Relaxed structures from a DFT study of an O vacancy near the interface of amorphous HfO2 on amorphous InGaZnO4

They can include metastable forms and reference structures, such as a clean host or a free molecule. Learned potentials proposed many of the starting structures, and made any amorphous part.

A reaction's end (Ga20HHf40In20O159Zn20, charge +1), relaxed in r2SCAN:
260
Lattice="11 0 0 0 11 0 0 0 26.3517" pbc="T T T"
O 7.879 1.068 0.048
O 6.045 8.41 0.087
In 1.705 9.334 0.24
O 4.346 5.742 0.441
O 5.17 0.104 0.465
Ga 0.843 4.344 0.724
O 3.422 8.291 0.681
In 9.546 2.157 0.913
O 10.355 5.609 0.895
Zn 5.228 2.041 1.013
O 0.194 7.981 1.114
O 7.611 9.795 1.522
Zn 6.968 7.522 1.593
O 7.167 5.442 1.679
In 4.832 9.589 1.83
O 0.73 10.314 1.849
In 1.875 1.057 1.927
In 9.681 9.582 1.869
O 0.712 2.841 1.98
O 1.824 5.371 1.988
Zn 7.261 0.614 2.068
O 3.647 2.17 2.207
In 3.619 6.622 2.24
Ga 8.973 5.525 2.253
O 8.777 7.477 2.299
O 6.62 2.436 2.361
Ga 0.632 6.781 2.465
O 9.252 0.849 2.645
O 9.207 3.673 2.655
O 5.354 7.768 2.783
O 3.19 10.457 2.841
Zn 2.946 3.792 2.906
Zn 6.182 4.226 2.896
O 1.964 7.838 3.129
O 5.838 10.878 3.398
O 4.5 4.9 3.461
O 10.444 5.947 3.644
Ga 1.595 9.627 3.584
Zn 4.22 0.95 3.726
In 0.092 3.862 3.798
Zn 8.127 2.468 3.863
O 10.332 9.308 3.93
O 1.216 0.635 4.101
O 7.661 6.004 4.522
In 9.121 7.622 4.525
In 10.185 0.397 4.605
O 1.986 4.018 4.588
In 5.786 7.21 4.76
Ga 6.829 10.402 4.845
O 3.665 6.836 4.939
O 6.753 3.292 5.033
O 7.292 8.675 4.983
O 8.159 0.705 5.226
O 10.191 2.651 5.202
O 3.729 1.748 5.401
O 2.054 9.445 5.441
In 3.643 4.823 5.559
Ga 7.259 4.831 5.888
In 2.015 0.636 6.098
Zn 5.416 2.181 6.077
Ga 2.992 8.022 6.127
O 5.967 0.103 6.333
O 5.634 5.626 6.316
O 9.914 7.535 6.48
O 10.955 10.759 6.503
O 4.755 8.477 6.71
Zn 0.387 8.815 6.776
Ga 10.63 3.071 6.948
Ga 7.729 0.994 7.088
O 0.072 4.783 7.433
O 8.333 4.908 7.389
O 1.823 7.444 7.407
Ga 4.873 10.148 7.474
O 0.995 1.939 7.616
O 3.281 4.505 7.584
Ga 9.758 6.113 7.588
O 6.457 2.264 7.706
Zn 5.548 6.973 7.734
O 3.137 10.73 7.709
O 9.187 2.181 7.767
Zn 1.741 5.621 8.096
O 8.451 10.61 8.071
In 10.395 0.407 8.447
O 7.198 7.272 8.685
O 0.592 9.548 8.839
In 7.797 3.478 8.921
O 5.741 10.41 9.051
Zn 2.022 2.28 9.172
Ga 4.195 4.533 9.27
O 4.513 6.44 9.267
O 10.257 6.683 9.333
In 7.561 9.195 9.254
Ga 2.375 9.999 9.257
Zn 5.5 1.394 9.441
O 3.933 2.676 9.556
O 6.098 4.476 10.031
O 3.639 8.901 10
O 2.404 5.391 10.12
Ga 10.899 8.342 10.072
O 2.158 0.469 10.291
O 7.176 1.963 10.27
O 10.096 0.941 10.416
Ga 3.155 7.138 10.545
O 9.017 3.973 10.589
In 6.335 6.595 10.553
O 9.274 9.045 10.602
Ga 9.635 5.694 10.779
O 1.345 2.755 10.961
O 1.391 7.894 11.075
O 6.492 8.77 11.093
Ga 4.922 9.841 11.093
In 8.305 0.646 11.347
O 5.069 0.667 11.316
Zn 0.651 0.606 11.56
In 3.396 1.833 11.575
Ga 1.711 4.409 11.647
O 8.186 6.432 11.624
Zn 6.773 3.344 11.698
O 10.998 5.209 11.915
O 4.554 6.74 11.889
O 3.502 3.909 12.159
In 9.869 3.221 12.436
In 8.575 8.441 12.54
O 0.297 9.943 12.565
O 4.229 9.402 12.774
O 7.926 2.162 12.882
Ga 4.479 5.218 12.888
Ga 1.061 8.314 12.959
O 8.078 10.498 13.017
O 10.77 1.544 13.198
O 6.213 4.526 13.174
O 2.642 1.007 13.326
O 2.019 6.677 13.444
O 10.39 7.478 13.364
Zn 5.518 8.24 13.47
O 1.167 3.907 13.596
Zn 7.787 5.799 13.711
O 7.219 7.618 13.847
Zn 10.261 10.701 13.935
O 9.375 4.59 13.995
Hf 0.23 5.72 14.121
Zn 3.274 10.309 14.131
Hf 1.422 2.106 14.458
Hf 7.421 0.951 14.604
O 4.271 5.49 14.724
O 1.864 8.836 14.74
O 5.649 2.239 15.051
Hf 3.005 7.117 15.264
O 4.729 8.197 15.33
Hf 5.694 4.216 15.372
O 8.963 10.854 15.379
O 0.677 0.308 15.514
O 8.415 2.34 15.709
O 6.091 10.808 15.71
O 2.874 2.596 15.843
O 7.339 5.256 15.752
O 1.664 5.64 15.827
O 0.058 2.786 15.914
O 10.212 5.992 15.917
O 3.35 10.718 16.039
Hf 9.261 4.212 16.182
Hf 4.521 1.241 16.496
Hf 9.998 1.12 16.558
Hf 1.339 9.729 16.701
Hf 5.872 9.019 16.762
O 7.558 7.995 16.851
O 2.445 7.832 17.145
O 10.84 8.244 17.106
O 5.391 4.279 17.316
Hf 0.621 6.397 17.44
Hf 1.794 3.348 17.48
O 10.912 4.313 17.662
O 10.499 10.577 17.803
O 8.363 4.553 17.943
Hf 6.899 6.097 17.851
O 5.186 7.328 17.901
O 5.87 1.428 18.015
Hf 9.07 8.734 18.099
O 9.341 1.929 18.293
O 3.503 2.271 18.253
O 2.284 10.25 18.341
O 5.112 9.866 18.509
O 7.942 10.349 18.503
O 1.058 1.959 18.637
O 2.124 5.14 18.566
Hf 3.573 8.443 19.007
Hf 5.286 3.167 19.093
O 8.152 7.127 19.113
Hf 9.839 3.715 19.301
O 10.599 6.142 19.305
H 6.179 5.118 19.417
Hf 9.703 0.367 19.636
Hf 6.322 0.201 19.723
Hf 2.584 0.825 19.658
O 1.667 7.775 19.684
O 9.972 8.979 19.94
O 6.893 2.515 20.15
O 4.592 1.289 20.363
Hf 1.359 5.772 20.369
O 8.661 4.741 20.533
O 0.575 0.153 20.596
O 4.232 7.468 20.637
O 3.054 9.899 20.595
O 9.757 2.134 20.743
O 0.423 4.026 20.71
O 4.381 3.963 20.746
O 8.102 0.14 20.873
Hf 9.23 6.665 20.876
Hf 0.793 9.109 21.024
O 2.312 2.06 21.328
O 5.972 9.902 21.423
Hf 7.477 3.598 21.736
O 0.113 7.047 21.738
Hf 4.516 5.769 21.821
O 7.909 7.83 21.834
Hf 0.415 2.224 21.86
O 2.432 5.895 22.053
O 6.46 5.301 22.17
Hf 4.131 2.337 22.306
Hf 4.163 9.275 22.269
Hf 7.909 9.777 22.373
O 10.064 9.573 22.544
O 2.069 8.693 22.589
O 4.039 0.251 22.83
O 6.132 2.467 22.885
O 8.891 5.623 22.861
O 5.035 7.431 23.126
O 8.684 2.896 23.21
O 4.079 4.279 23.247
O 0.627 0.807 23.44
O 0.384 3.386 23.511
Hf 1.456 7 23.49
Hf 7.229 6.75 23.553
O 8.504 0.131 23.991
O 7.246 8.777 24.089
O 3.235 2.109 24.275
Hf 9.675 4.396 24.317
Hf 10.386 10.426 24.361
O 3.92 9.301 24.522
O 6.107 0.319 24.562
Hf 7.312 1.992 24.563
O 0.029 6.028 24.599
O 2.907 6.374 24.702
Hf 4.109 0.268 24.89
O 5.845 5.837 24.852
O 0.585 8.629 24.881
Hf 1.188 2.062 25.002
Hf 3.984 4.356 25.234
O 8.424 6.386 25.273
Hf 4.54 7.442 25.341
O 8.206 3.623 25.564
O 5.531 3.071 25.739
Hf 7.258 10.034 25.782
O 10.777 0.806 25.9
O 10.717 3.348 25.919
Hf 10.105 7.278 25.885
O 9.281 9.266 25.893
O 2.241 3.685 26.026
O 2.365 0.406 26.125
Zn 6.868 4.881 26.215

A reaction's end (Ga20HHf40In20O159Zn20, charge +1), relaxed in r2SCAN:
260
Lattice="11 0 0 0 11 0 0 0 26.3517" pbc="T T T"
O 7.885 1.022 0.03
In 1.761 9.251 0.218
O 5.161 0.049 0.432
O 4.385 5.669 0.355
Ga 0.839 4.297 0.712
O 3.513 8.238 0.657
O 10.294 5.414 0.778
In 9.517 2.176 0.933
O 0.53 7.684 0.946
Zn 5.196 2.01 1.031
Zn 7.002 7.507 1.52
O 7.483 9.772 1.522
O 8.946 7.456 1.638
O 7.164 5.44 1.72
O 0.719 10.163 1.82
In 1.809 0.986 1.909
O 0.656 2.779 1.939
In 4.886 9.566 1.858
In 9.611 9.64 1.863
O 1.842 5.295 1.994
Zn 7.253 0.611 2.112
O 3.594 2.123 2.17
Ga 8.996 5.49 2.167
In 3.675 6.55 2.204
O 6.627 2.424 2.3
Ga 0.732 6.754 2.507
O 9.267 0.763 2.592
O 9.194 3.638 2.673
O 5.41 7.722 2.732
O 3.198 10.427 2.787
Zn 2.947 3.735 2.945
Zn 6.218 4.186 2.974
O 2.046 7.802 3.167
O 4.494 4.877 3.414
O 5.812 10.882 3.417
O 10.377 6.006 3.541
Ga 1.667 9.591 3.585
Zn 4.178 0.933 3.721
In 0.082 3.845 3.787
Zn 8.168 2.468 3.944
O 10.22 9.236 3.887
O 1.201 0.55 4.058
O 7.707 6.046 4.484
In 10.178 0.333 4.619
O 1.96 4.028 4.595
In 9.154 7.605 4.665
In 5.792 7.228 4.756
O 7.309 8.689 4.933
Ga 6.817 10.415 4.864
O 6.732 3.346 4.977
O 3.69 6.81 4.96
O 8.15 0.732 5.203
O 10.194 2.614 5.192
O 3.7 1.743 5.383
O 2.078 9.424 5.444
In 3.675 4.788 5.568
Ga 7.294 4.859 5.866
In 2.007 0.622 6.108
Zn 5.379 2.214 6.087
Ga 3.022 8.003 6.146
O 5.679 5.65 6.307
O 5.97 0.12 6.351
O 10.966 10.743 6.51
O 9.96 7.549 6.569
O 4.786 8.484 6.711
Ga 10.641 3.063 6.944
Zn 0.439 8.823 6.851
Ga 7.729 1.016 7.091
O 0.101 4.775 7.428
O 8.355 4.916 7.377
O 1.866 7.455 7.455
Ga 4.882 10.151 7.491
O 0.99 1.924 7.646
O 3.309 4.494 7.609
Ga 9.788 6.092 7.632
O 6.452 2.294 7.692
Zn 5.577 6.976 7.741
O 3.144 10.73 7.725
O 9.187 2.193 7.77
Zn 1.77 5.61 8.086
O 8.461 10.617 8.053
In 10.387 0.431 8.476
O 7.228 7.277 8.706
In 7.791 3.505 8.917
O 0.603 9.573 8.877
O 5.744 10.412 9.082
Zn 2.034 2.266 9.196
Ga 4.209 4.527 9.295
O 4.538 6.445 9.285
In 7.593 9.204 9.267
Ga 2.398 9.998 9.274
Zn 5.506 1.399 9.434
O 10.303 6.673 9.362
O 3.939 2.66 9.589
O 3.664 8.894 10.013
O 6.091 4.476 10.094
Ga 10.924 8.334 10.085
O 2.441 5.376 10.156
O 2.198 0.453 10.341
O 7.167 1.996 10.27
O 10.056 0.973 10.474
O 9.057 3.975 10.562
In 6.354 6.592 10.553
Ga 3.183 7.133 10.557
O 9.305 9.037 10.638
Ga 9.668 5.689 10.792
O 1.343 2.725 11.01
O 1.42 7.894 11.096
O 6.521 8.764 11.135
Ga 4.947 9.844 11.085
In 8.208 0.583 11.318
O 5.143 0.661 11.372
Zn 0.64 0.605 11.543
In 3.439 1.8 11.597
O 8.205 6.401 11.647
Zn 6.723 3.314 11.72
Ga 1.746 4.387 11.656
O 0.027 5.19 11.933
O 4.582 6.717 11.939
O 3.535 3.875 12.187
In 9.861 3.161 12.356
In 8.563 8.425 12.544
O 0.393 9.995 12.639
O 4.22 9.376 12.759
O 7.905 2.135 12.895
Ga 4.498 5.184 12.921
Ga 1.082 8.327 12.953
O 8.181 10.502 13.085
O 10.783 1.564 13.262
O 6.218 4.483 13.265
O 10.415 7.487 13.348
O 2.731 1.032 13.406
Zn 5.511 8.181 13.403
O 2.038 6.692 13.474
O 1.245 3.938 13.623
Zn 7.802 5.774 13.637
O 7.214 7.594 13.854
Zn 10.189 10.713 13.89
O 9.404 4.56 13.98
Hf 0.238 5.724 14.083
Zn 3.272 10.281 14.103
Hf 1.433 2.129 14.428
Hf 7.46 0.985 14.619
O 4.264 5.452 14.782
O 1.868 8.83 14.781
O 5.68 2.28 15.121
Hf 3.003 7.095 15.275
O 4.733 8.161 15.311
Hf 5.716 4.242 15.437
O 8.993 10.904 15.447
O 0.716 0.347 15.6
O 8.446 2.378 15.742
O 7.361 5.33 15.713
O 6.089 10.823 15.662
O 2.887 2.6 15.863
O 0.106 2.829 15.93
O 1.664 5.632 15.86
O 10.218 6.05 15.884
Hf 9.28 4.254 16.134
O 3.41 10.623 16.051
Hf 4.48 1.228 16.452
Hf 10.041 1.17 16.593
Hf 5.791 9.085 16.708
Hf 1.362 9.736 16.672
O 7.553 8.119 16.796
O 10.833 8.306 17.124
O 2.458 7.838 17.173
Hf 1.75 3.389 17.443
Hf 0.6 6.433 17.418
O 5.572 4.402 17.474
O 10.882 4.366 17.633
Hf 6.986 6.291 17.661
O 8.371 4.677 17.896
O 5.243 7.326 17.895
O 10.424 10.634 17.897
O 5.785 1.363 17.982
Hf 9.08 8.84 18.11
O 9.345 2.039 18.331
O 3.455 2.294 18.253
O 2.264 10.294 18.339
O 5.085 9.847 18.524
O 1.02 1.993 18.617
O 2.075 5.173 18.552
O 7.925 10.435 18.587
Hf 3.516 8.489 19.022
Hf 5.201 3.091 19.055
O 8.131 7.193 19.061
Hf 9.776 3.876 19.27
O 10.546 6.131 19.298
Hf 6.285 0.182 19.745
Hf 9.618 0.504 19.659
Hf 2.494 0.868 19.659
O 1.605 7.811 19.686
O 9.924 8.903 19.974
O 6.846 2.448 20.079
Hf 1.337 5.814 20.35
O 4.531 1.338 20.376
O 4.491 4.329 20.462
O 8.449 4.823 20.47
O 0.481 0.239 20.595
O 2.983 9.941 20.603
O 0.358 4.079 20.68
O 4.162 7.519 20.671
O 9.563 2.329 20.847
O 8.07 0.216 20.947
Hf 9.24 6.729 20.864
Hf 0.74 9.155 21.06
H 6.868 5.578 21.194
O 2.296 2.143 21.345
O 5.949 9.903 21.408
Hf 7.702 3.304 21.692
O 0.093 7.064 21.746
O 7.844 7.795 21.794
Hf 0.379 2.329 21.89
Hf 4.379 5.79 21.88
O 6.476 5.241 22.016
O 2.361 5.872 22.055
Hf 4.138 2.208 22.344
Hf 4.131 9.233 22.261
Hf 7.93 9.762 22.375
O 10.066 9.567 22.512
O 2.046 8.679 22.576
O 4.019 0.216 22.833
O 6.189 2.446 22.8
O 8.893 5.581 22.819
O 4.085 4.184 23.149
O 5.09 7.425 23.094
O 0.583 0.835 23.402
O 8.717 2.851 23.374
O 0.426 3.442 23.502
Hf 1.374 7.01 23.543
Hf 7.272 6.729 23.573
O 8.495 0.071 23.988
O 7.367 8.725 24.077
O 3.266 2.069 24.287
Hf 10.384 10.42 24.386
O 6.098 0.294 24.529
Hf 9.626 4.464 24.46
O 3.912 9.248 24.488
Hf 7.267 2.007 24.649
O 10.983 6.056 24.648
O 2.924 6.323 24.604
O 5.847 5.728 24.733
Hf 4.102 0.206 24.926
O 0.557 8.644 24.854
Hf 1.171 2.027 24.986
Hf 3.966 4.285 25.17
O 8.422 6.264 25.229
Hf 4.555 7.385 25.318
O 5.508 2.994 25.691
O 8.162 3.609 25.695
Hf 7.252 10.021 25.766
O 10.799 0.755 25.892
O 10.711 3.257 25.863
O 9.297 9.309 25.948
O 2.229 3.668 25.983
Hf 10.03 7.293 26.042
O 2.359 0.355 26.105
Zn 6.789 4.885 26.263
O 6.106 8.318 26.295
